Relaxed point defects in Ra2MgS2H2 (Pnma)

Each is one defect in a periodic cell, named by the atoms that it adds and removes. Nearby atoms may have rearranged, and its site needn't be the most stable one. Unless it was free, the lattice is the bulk crystal's, which may come from another functional.

K in place of one Ra atom (H16KMg8Ra15S16, charge -1), relaxed in r2SCAN:
56
Lattice="9.3704 -6.4526 0 9.3704 6.4526 0 0 0 11.5654" pbc="T T T"
Ra 10.716 -4.854 0.704
Ra 10.772 1.602 0.786
S 10.729 -1.629 0.976
S 10.731 4.826 0.977
S 4.439 1.61 1.228
Mg 16.291 1.616 1.192
Mg 6.858 1.615 1.282
S 13.907 1.61 1.415
H 7.424 -3.11 1.742
H 7.247 -0.202 1.707
H 16.813 -0.108 1.735
H 7.245 3.432 1.711
Ra 13.867 -1.687 2.075
Ra 4.498 -1.553 2.077
Ra 9.101 -1.628 3.696
Ra 9.11 4.837 3.697
H 12.068 -3.086 3.986
H 2.697 -0.139 3.983
S 9.35 1.605 4.013
H 12.359 -0.083 4.056
H 12.34 3.314 4.053
S 9.215 -4.847 4.367
Mg 11.647 -4.839 4.546
Mg 11.693 1.614 4.54
S 15.478 -1.652 4.845
S 6.101 -1.593 4.849
Ra 15.395 1.606 4.997
K 6.215 1.605 5.209
Ra 3.344 -1.585 6.468
Ra 12.718 -1.649 6.47
S 3.284 1.609 6.761
S 12.624 1.612 6.804
Mg 7.196 -1.637 7.005
Mg 7.195 4.845 7.003
S 9.6 -1.602 7.062
S 9.598 4.809 7.069
H 6.725 -3.377 7.583
H 16.086 0.13 7.582
Ra 9.552 -4.846 7.795
H 6.791 -0.024 7.859
Ra 9.546 1.605 7.877
H 6.767 3.236 7.854
Ra 4.926 1.613 9.49
Ra 14.22 1.613 9.518
H 11.213 -3.334 9.786
H 1.817 0.079 9.791
H 11.219 0.104 9.796
H 11.24 3.09 9.798
S 4.78 -1.633 10.148
S 14.155 -1.596 10.16
Mg 2.388 -1.634 10.34
Mg 11.761 -1.617 10.341
S 7.943 -4.834 10.553
S 8.007 1.618 10.681
Ra 7.909 -1.587 10.799
Ra 7.916 4.819 10.797

K in place of one Ra atom (H16KMg8Ra15S16, charge +1), loosely relaxed in r2SCAN:
56
Lattice="9.3704 -6.4526 0 9.3704 6.4526 0 0 0 11.5654" pbc="T T T"
Ra 10.819 1.609 0.666
Ra 10.783 -4.847 0.83
S 10.867 -1.6 0.91
S 10.864 4.814 0.911
Mg 6.928 1.613 1.213
S 4.525 1.615 1.312
S 13.889 1.613 1.257
Mg 16.28 1.613 1.284
H 7.395 -0.117 1.831
H 7.395 3.342 1.833
H 7.286 -3.093 1.944
H 16.656 -0.132 1.949
Ra 4.465 -1.62 2.301
Ra 13.84 -1.615 2.307
Ra 8.991 -1.55 3.776
Ra 8.994 4.761 3.771
H 12.03 -3.092 3.943
H 2.675 -0.123 3.937
H 12.196 -0.11 3.968
H 12.166 3.349 3.964
S 9.215 -4.845 4.417
Mg 11.62 -4.837 4.547
S 9.274 1.606 4.472
Mg 11.657 1.615 4.51
K 5.961 1.596 4.661
Ra 15.457 1.601 5.032
S 15.348 -1.712 5.125
S 5.972 -1.548 5.117
Ra 12.435 -1.657 6.478
Ra 3.064 -1.568 6.471
S 3.241 1.613 6.736
S 12.721 1.617 6.694
H 6.761 2.011 7.232
Mg 6.799 -1.977 7.35
H 6.787 1.253 7.29
H 6.766 -3.767 7.442
Mg 16.175 -1.264 7.353
H 16.141 0.531 7.438
S 9.168 -1.533 7.693
S 9.176 4.756 7.701
Ra 9.453 -4.84 7.83
Ra 9.798 1.611 7.898
S 14.446 -1.669 9.265
S 5.072 -1.562 9.26
Ra 14.332 1.613 9.391
Ra 4.644 1.61 9.569
H 11.594 -3.374 9.828
H 2.226 0.144 9.837
H 11.642 0.159 9.769
H 11.643 3.054 9.774
Mg 2.592 -1.63 10.249
Mg 11.967 -1.607 10.25
S 7.933 1.613 10.55
S 8.022 -4.839 10.694
Ra 7.976 -1.601 10.902
Ra 7.978 4.823 10.909

K in place of one Ra atom (H16KMg8Ra15S16, charge +3), loosely relaxed in r2SCAN:
56
Lattice="9.3704 -6.4526 0 9.3704 6.4526 0 0 0 11.5654" pbc="T T T"
S 10.862 -1.614 0.879
S 10.86 4.828 0.878
Ra 10.666 -4.845 0.952
Ra 10.652 1.607 1.058
Mg 16.233 1.618 1.138
Mg 6.854 1.618 1.213
S 4.445 1.614 1.279
S 13.84 1.61 1.33
H 7.351 -0.082 1.886
H 7.337 3.322 1.887
H 7.336 -3.201 1.966
H 16.725 -0.012 1.963
Ra 13.784 -1.697 2.299
Ra 4.414 -1.538 2.297
Ra 9.037 -1.609 3.838
Ra 9.036 4.834 3.836
H 11.918 -3.096 3.906
H 2.554 -0.125 3.903
H 12.265 -0.07 3.97
H 12.263 3.298 3.969
S 9.333 1.616 4.498
Ra 15.309 1.609 4.468
S 9.172 -4.839 4.646
Mg 11.596 -4.839 4.576
K 6.049 1.603 4.598
Mg 11.7 1.615 4.589
S 6.008 -1.652 5.137
S 15.378 -1.589 5.142
Ra 3.074 -1.601 6.466
Ra 12.439 -1.625 6.468
S 3.45 1.615 6.656
S 12.878 1.613 6.704
H 6.851 1.984 7.222
H 6.877 1.243 7.287
H 16.277 1.193 7.332
H 6.816 -4.522 7.389
Mg 6.787 -1.614 7.364
Mg 16.152 -1.626 7.372
S 9.115 -1.595 7.761
S 9.11 4.834 7.766
Ra 9.832 -4.832 7.946
Ra 9.833 1.617 7.949
S 5.125 -1.616 9.157
S 14.489 -1.619 9.165
Ra 4.697 1.61 9.575
Ra 14.045 1.609 9.624
H 11.623 -3.371 9.732
H 2.252 0.139 9.736
H 11.629 0.125 9.693
H 11.628 3.099 9.682
Mg 2.496 -1.617 10.218
Mg 11.868 -1.616 10.218
S 7.935 -4.833 10.557
S 7.945 1.62 10.591
Ra 7.954 -1.595 10.95
Ra 7.949 4.83 10.955

K in place of one Ra atom (H16KMg8Ra15S16, charge +2, atomic moments summing to 0.3 μB), loosely relaxed in r2SCAN:
56
Lattice="9.3704 -6.4526 0 9.3704 6.4526 0 0 0 11.5654" pbc="T T T"
Ra 10.736 -4.845 0.842
Ra 10.743 1.606 0.838
S 10.853 -1.615 0.892
S 10.849 4.83 0.892
Mg 6.896 1.609 1.228
Mg 16.27 1.612 1.192
S 4.489 1.615 1.285
S 13.878 1.616 1.316
H 7.344 -0.119 1.869
H 7.345 3.337 1.873
H 7.327 -3.163 1.964
H 16.691 -0.069 1.964
Ra 13.803 -1.665 2.298
Ra 4.432 -1.567 2.291
Ra 9.006 -1.589 3.807
Ra 9.009 4.798 3.805
H 11.969 -3.088 3.918
H 2.612 -0.129 3.912
H 12.217 -0.098 3.967
H 12.184 3.336 3.964
Mg 11.616 -4.838 4.55
S 9.296 1.605 4.479
Mg 11.671 1.614 4.547
S 9.202 -4.847 4.585
K 6.035 1.6 4.68
Ra 15.376 1.601 4.657
S 5.986 -1.624 5.127
S 15.362 -1.627 5.135
Ra 3.094 -1.582 6.457
Ra 12.466 -1.642 6.461
S 3.382 1.614 6.676
S 12.814 1.616 6.691
H 6.833 1.255 7.312
H 6.813 2.014 7.269
H 6.796 -4.356 7.405
Mg 6.789 -2.019 7.356
Mg 16.166 -1.216 7.36
H 16.169 1.119 7.402
S 9.133 -1.588 7.745
S 9.14 4.81 7.755
Ra 9.723 -4.841 7.904
Ra 9.815 1.611 7.91
S 5.087 -1.612 9.201
S 14.459 -1.619 9.204
Ra 14.138 1.612 9.548
Ra 4.699 1.61 9.562
H 11.624 -3.379 9.765
H 2.254 0.151 9.771
H 11.616 0.161 9.76
H 11.614 3.056 9.766
Mg 2.536 -1.626 10.229
Mg 11.915 -1.608 10.233
S 7.967 -4.84 10.598
S 7.948 1.611 10.581
Ra 7.96 -1.601 10.918
Ra 7.957 4.822 10.924

K in place of one Ra atom (H16KMg8Ra15S16, atomic moments summing to 0.2 μB), relaxed in r2SCAN:
56
Lattice="9.3704 -6.4526 0 9.3704 6.4526 0 0 0 11.5654" pbc="T T T"
Ra 10.996 1.581 0.385
Ra 10.735 -4.821 0.831
S 10.594 4.798 0.797
S 10.806 -1.57 0.929
Mg 6.948 1.566 1.234
Mg 15.894 1.62 1.324
S 4.524 1.664 1.256
H 6.966 -3.058 1.791
H 7.335 -0.157 1.838
H 7.342 3.27 1.927
H 16.351 -0.067 2.031
Ra 4.371 -1.534 2.31
S 13.563 1.706 2.302
Ra 13.734 -1.592 2.48
Ra 9.087 4.678 3.679
Ra 9.122 -1.463 3.779
H 2.886 -0.024 3.939
H 12.129 -3.13 4.011
H 11.836 -0.353 4.118
H 11.788 3.67 4.083
S 9.337 -4.887 4.289
Mg 11.776 1.652 4.271
S 9.311 1.635 4.51
Mg 11.705 -4.834 4.576
K 6.014 1.599 4.636
Ra 15.629 1.56 4.944
S 6.053 -1.56 5.013
S 15.538 -1.747 5.154
Ra 3.202 -1.566 6.444
Ra 12.504 -1.668 6.507
S 12.812 1.63 6.502
S 3.232 1.595 6.793
Mg 6.927 -1.971 7.232
H 6.953 -3.795 7.321
H 6.807 1.216 7.288
H 6.724 1.963 7.289
Mg 16.349 -1.313 7.373
H 16.371 0.495 7.417
S 9.283 -1.55 7.565
Ra 9.867 1.579 7.786
Ra 9.507 -4.824 7.901
S 9.335 4.768 8.117
S 14.556 -1.791 8.986
S 5.322 -1.564 9.041
Ra 14.419 1.606 9.133
Ra 4.664 1.513 9.583
H 11.804 0.097 9.672
H 11.733 3.103 9.682
H 2.19 0.202 9.818
H 11.743 -3.316 9.95
Mg 11.093 4.86 9.97
Mg 12.315 -1.575 10.42
S 7.99 1.626 10.575
S 7.867 -4.866 10.791
Ra 8.007 -1.594 10.888
Ra 7.527 4.819 11.163
